Relaxed structures: Fm-3m Rh(110) on I-42d CuAlS2(101)

6 cells of Rh(110) on 2 of CuAlS2(101), with [1-10] along [010]; the film is strained by +2.8% and −1.7% in the plane and −0.4% along its normal. The learned potential PET-MAD placed the film on the substrate, for up to three pairs of terminations. DFT then relaxed up to 6 Å on each side of the interface, with the rest of the substrate held and the rest of the film rigid, and the same atoms of each slab alone.

The interface (Al16Cu16Rh54S32), relaxed in r2SCAN+rVV10:
118
Lattice="5.2772 0 0 0 11.7037 0 0 0 43.2" pbc="T T F"
S 1.328 1.626 6.84
S 3.966 7.478 6.84
S 1.307 5.178 7.772
S 3.946 11.03 7.772
Al 2.225 3.203 7.998
Al 4.864 9.055 7.998
Al 0.011 0.973 8.478
Al 2.65 6.825 8.478
S 4.05 2.791 9.182
S 1.412 8.643 9.182
Cu 0.157 4.574 9.641
Cu 2.795 10.426 9.641
S 1.29 0.417 10.295
S 3.929 6.269 10.295
Cu 2.597 2.208 10.844
Cu 5.235 8.059 10.844
S 1.332 4.004 11.521
S 3.97 9.855 11.521
Al 2.639 5.755 12.069
Al 0 11.607 12.069
S 3.993 1.663 12.658
S 1.354 7.515 12.658
Al 0 3.424 13.247
Al 2.639 9.276 13.247
S 3.958 5.169 13.804
S 1.319 11.02 13.804
Cu 2.639 1.093 14.424
Cu 0 6.945 14.424
S 1.284 2.853 15.013
S 3.923 8.705 15.013
Cu 2.639 4.614 15.602
Cu 0 10.466 15.602
S 3.958 0.538 16.221
S 1.319 6.39 16.221
Al 0 2.283 16.779
Al 2.639 8.134 16.779
S 3.993 4.043 17.368
S 1.354 9.895 17.368
Al 0 5.803 17.957
Al 2.639 11.655 17.957
S 1.319 1.696 18.515
S 3.958 7.548 18.515
Cu 2.639 3.472 19.134
Cu 0 9.324 19.134
S 1.325 5.267 19.668
S 3.89 11.084 19.754
Cu 0.037 1.09 20.328
Cu 2.709 6.981 20.361
S 4.03 2.905 20.869
S 1.354 8.765 20.91
Al 5.275 4.728 21.401
Al 2.568 10.563 21.534
S 1.255 0.586 22.212
S 4.017 6.42 22.152
Al 2.664 2.328 22.57
Al 5.253 8.23 22.601
S 1.606 4.264 22.901
S 4.017 10.033 23.179
S 3.561 1.534 24.477
Cu 0.643 0.8 24.567
Cu 3.335 4.855 24.633
S 0.904 8.181 24.709
Cu 3.177 8.614 24.682
Cu 0.642 4.783 24.777
Rh 2.033 2.749 25.84
Rh 4.685 2.87 25.915
Rh 4.659 6.756 25.863
Rh 1.935 10.595 25.923
Rh 4.558 10.621 25.889
Rh 2.049 6.654 25.955
Rh 3.304 0.824 27.225
Rh 0.669 0.853 27.194
Rh 3.363 4.769 27.223
Rh 0.725 4.732 27.263
Rh 0.67 8.674 27.254
Rh 3.314 8.668 27.26
Rh 2.013 2.794 28.517
Rh 4.657 6.707 28.536
Rh 1.994 10.614 28.546
Rh 4.635 10.622 28.51
Rh 4.656 2.795 28.552
Rh 2.023 6.712 28.573
Rh 0.686 0.852 29.868
Rh 3.323 0.855 29.873
Rh 3.327 4.748 29.869
Rh 0.689 4.757 29.889
Rh 0.685 8.669 29.875
Rh 3.327 8.664 29.888
Rh 2.006 2.805 31.212
Rh 4.645 2.805 31.212
Rh 2.006 6.707 31.212
Rh 4.645 6.707 31.212
Rh 2.006 10.608 31.212
Rh 4.645 10.608 31.212
Rh 0.687 0.855 32.499
Rh 3.326 0.855 32.499
Rh 0.687 4.756 32.499
Rh 3.326 4.756 32.499
Rh 0.687 8.657 32.499
Rh 3.326 8.657 32.499
Rh 2.008 2.808 33.86
Rh 4.647 2.808 33.86
Rh 2.008 6.709 33.86
Rh 4.647 6.709 33.86
Rh 2.008 10.61 33.86
Rh 4.647 10.61 33.86
Rh 0.689 0.855 35.216
Rh 3.328 0.855 35.216
Rh 0.689 4.756 35.216
Rh 3.328 4.756 35.216
Rh 0.689 8.657 35.216
Rh 3.328 8.657 35.216
Rh 2.013 2.803 36.4
Rh 4.651 2.803 36.4
Rh 2.013 6.704 36.4
Rh 4.651 6.704 36.4
Rh 2.013 10.605 36.4
Rh 4.651 10.605 36.4

The strained slab of Fm-3m Rh(110) alone (Rh54), relaxed in r2SCAN+rVV10:
54
Lattice="5.2772 0 0 0 11.7037 0 0 0 24" pbc="T T F"
Rh 2.01 2.837 6.802
Rh 4.648 2.837 6.802
Rh 2.01 6.738 6.802
Rh 4.648 6.738 6.802
Rh 2.01 10.639 6.802
Rh 4.648 10.639 6.802
Rh 0.691 0.886 7.996
Rh 3.33 0.886 7.996
Rh 0.691 4.787 7.996
Rh 3.33 4.787 7.996
Rh 0.691 8.689 7.996
Rh 3.33 8.689 7.996
Rh 2.01 2.837 9.345
Rh 4.648 2.837 9.345
Rh 2.01 6.738 9.345
Rh 4.648 6.738 9.345
Rh 2.01 10.64 9.345
Rh 4.648 10.64 9.345
Rh 0.69 0.887 10.686
Rh 3.329 0.887 10.686
Rh 0.69 4.788 10.686
Rh 3.329 4.788 10.686
Rh 0.69 8.689 10.686
Rh 3.329 8.689 10.686
Rh 2.009 2.837 12.011
Rh 4.647 2.837 12.011
Rh 2.009 6.738 12.011
Rh 4.647 6.738 12.011
Rh 2.009 10.639 12.011
Rh 4.647 10.639 12.011
Rh 0.69 0.886 13.298
Rh 3.329 0.886 13.298
Rh 0.69 4.788 13.298
Rh 3.329 4.788 13.298
Rh 0.69 8.689 13.298
Rh 3.329 8.689 13.298
Rh 2.011 2.839 14.659
Rh 4.65 2.839 14.659
Rh 2.011 6.74 14.659
Rh 4.65 6.74 14.659
Rh 2.011 10.642 14.659
Rh 4.65 10.642 14.659
Rh 0.692 0.886 16.015
Rh 3.331 0.886 16.015
Rh 0.692 4.788 16.015
Rh 3.331 4.788 16.015
Rh 0.692 8.689 16.015
Rh 3.331 8.689 16.015
Rh 2.016 2.834 17.199
Rh 4.654 2.834 17.199
Rh 2.016 6.735 17.199
Rh 4.654 6.735 17.199
Rh 2.016 10.637 17.199
Rh 4.654 10.637 17.199

The interface (Al16Cu16Rh54S32), relaxed in r2SCAN+rVV10:
118
Lattice="5.2772 0 0 0 11.7037 0 0 0 43.2" pbc="T T F"
S 3.625 3.98 6.876
S 0.986 9.832 6.876
Cu 5.18 2.683 7.486
Cu 2.542 8.535 7.486
Cu 4.951 5.254 8.114
Cu 2.312 11.106 8.114
S 1.429 1.525 8.415
S 4.068 7.377 8.415
Al 2.724 3.387 8.819
Al 0.085 9.239 8.819
S 1.389 5.112 9.532
S 4.028 10.964 9.532
Al 5.268 1.062 10.114
Al 2.629 6.914 10.114
S 3.947 2.801 10.671
S 1.308 8.653 10.671
Cu 5.276 4.571 11.275
Cu 2.637 10.423 11.275
S 1.284 0.474 11.87
S 3.923 6.326 11.87
Cu 2.639 2.234 12.459
Cu 0 8.086 12.459
S 1.319 4.01 13.079
S 3.958 9.862 13.079
Al 2.639 5.755 13.636
Al 0 11.607 13.636
S 3.993 1.663 14.225
S 1.354 7.515 14.225
Al 0 3.424 14.814
Al 2.639 9.276 14.814
S 3.958 5.169 15.372
S 1.319 11.02 15.372
Cu 2.639 1.093 15.992
Cu 0 6.945 15.992
S 1.284 2.853 16.58
S 3.923 8.705 16.58
Cu 2.639 4.614 17.169
Cu 0 10.466 17.169
S 3.958 0.538 17.789
S 1.319 6.39 17.789
Al 0 2.283 18.347
Al 2.639 8.134 18.347
S 3.993 4.043 18.936
S 1.354 9.895 18.936
Al 5.234 5.845 19.487
Al 2.711 11.593 19.609
S 1.331 1.64 20.052
S 3.949 7.595 20.112
Cu 2.498 3.505 20.575
Cu 0.063 9.349 20.789
S 1.324 5.341 21.193
S 3.856 10.98 21.486
Cu 0.04 0.994 21.846
Cu 2.512 7.185 21.889
S 4.094 2.944 22.106
S 1.187 8.81 22.734
Al 5.206 4.726 22.826
S 1.583 0.809 23.495
S 3.868 6.365 23.542
Al 2.644 10.417 23.532
Al 2.976 2.528 23.945
S 1.268 3.993 24.473
Al 0.075 7.802 24.586
S 4.64 11.487 25.022
Rh 1.232 1.972 25.741
Rh 3.722 9.611 25.691
Rh 1.142 9.732 25.835
Rh 1.213 5.788 25.87
Rh 3.812 5.824 25.879
Rh 3.919 1.81 25.973
Rh 2.482 7.74 27.137
Rh 2.548 3.811 27.209
Rh 5.17 3.844 27.165
Rh 5.114 7.728 27.152
Rh 5.202 11.612 27.238
Rh 2.526 11.658 27.185
Rh 1.209 1.883 28.482
Rh 1.187 5.785 28.522
Rh 3.828 5.796 28.464
Rh 1.202 9.663 28.47
Rh 3.83 9.676 28.515
Rh 3.847 1.888 28.563
Rh 2.52 3.839 29.834
Rh 5.159 3.846 29.82
Rh 2.52 7.738 29.817
Rh 5.151 7.727 29.84
Rh 2.51 11.634 29.833
Rh 5.153 11.633 29.861
Rh 1.199 1.885 31.175
Rh 3.838 1.885 31.175
Rh 1.199 5.786 31.175
Rh 3.838 5.786 31.175
Rh 1.199 9.688 31.175
Rh 3.838 9.688 31.175
Rh 2.519 3.836 32.462
Rh 5.158 3.836 32.462
Rh 2.519 7.737 32.462
Rh 5.158 7.737 32.462
Rh 2.519 11.638 32.462
Rh 5.158 11.638 32.462
Rh 1.202 1.887 33.823
Rh 3.84 1.887 33.823
Rh 1.202 5.788 33.823
Rh 3.84 5.788 33.823
Rh 1.202 9.69 33.823
Rh 3.84 9.69 33.823
Rh 2.521 3.836 35.179
Rh 5.16 3.836 35.179
Rh 2.521 7.737 35.179
Rh 5.16 7.737 35.179
Rh 2.521 11.638 35.179
Rh 5.16 11.638 35.179
Rh 1.206 1.882 36.363
Rh 3.845 1.882 36.363
Rh 1.206 5.783 36.363
Rh 3.845 5.783 36.363
Rh 1.206 9.685 36.363
Rh 3.845 9.685 36.363
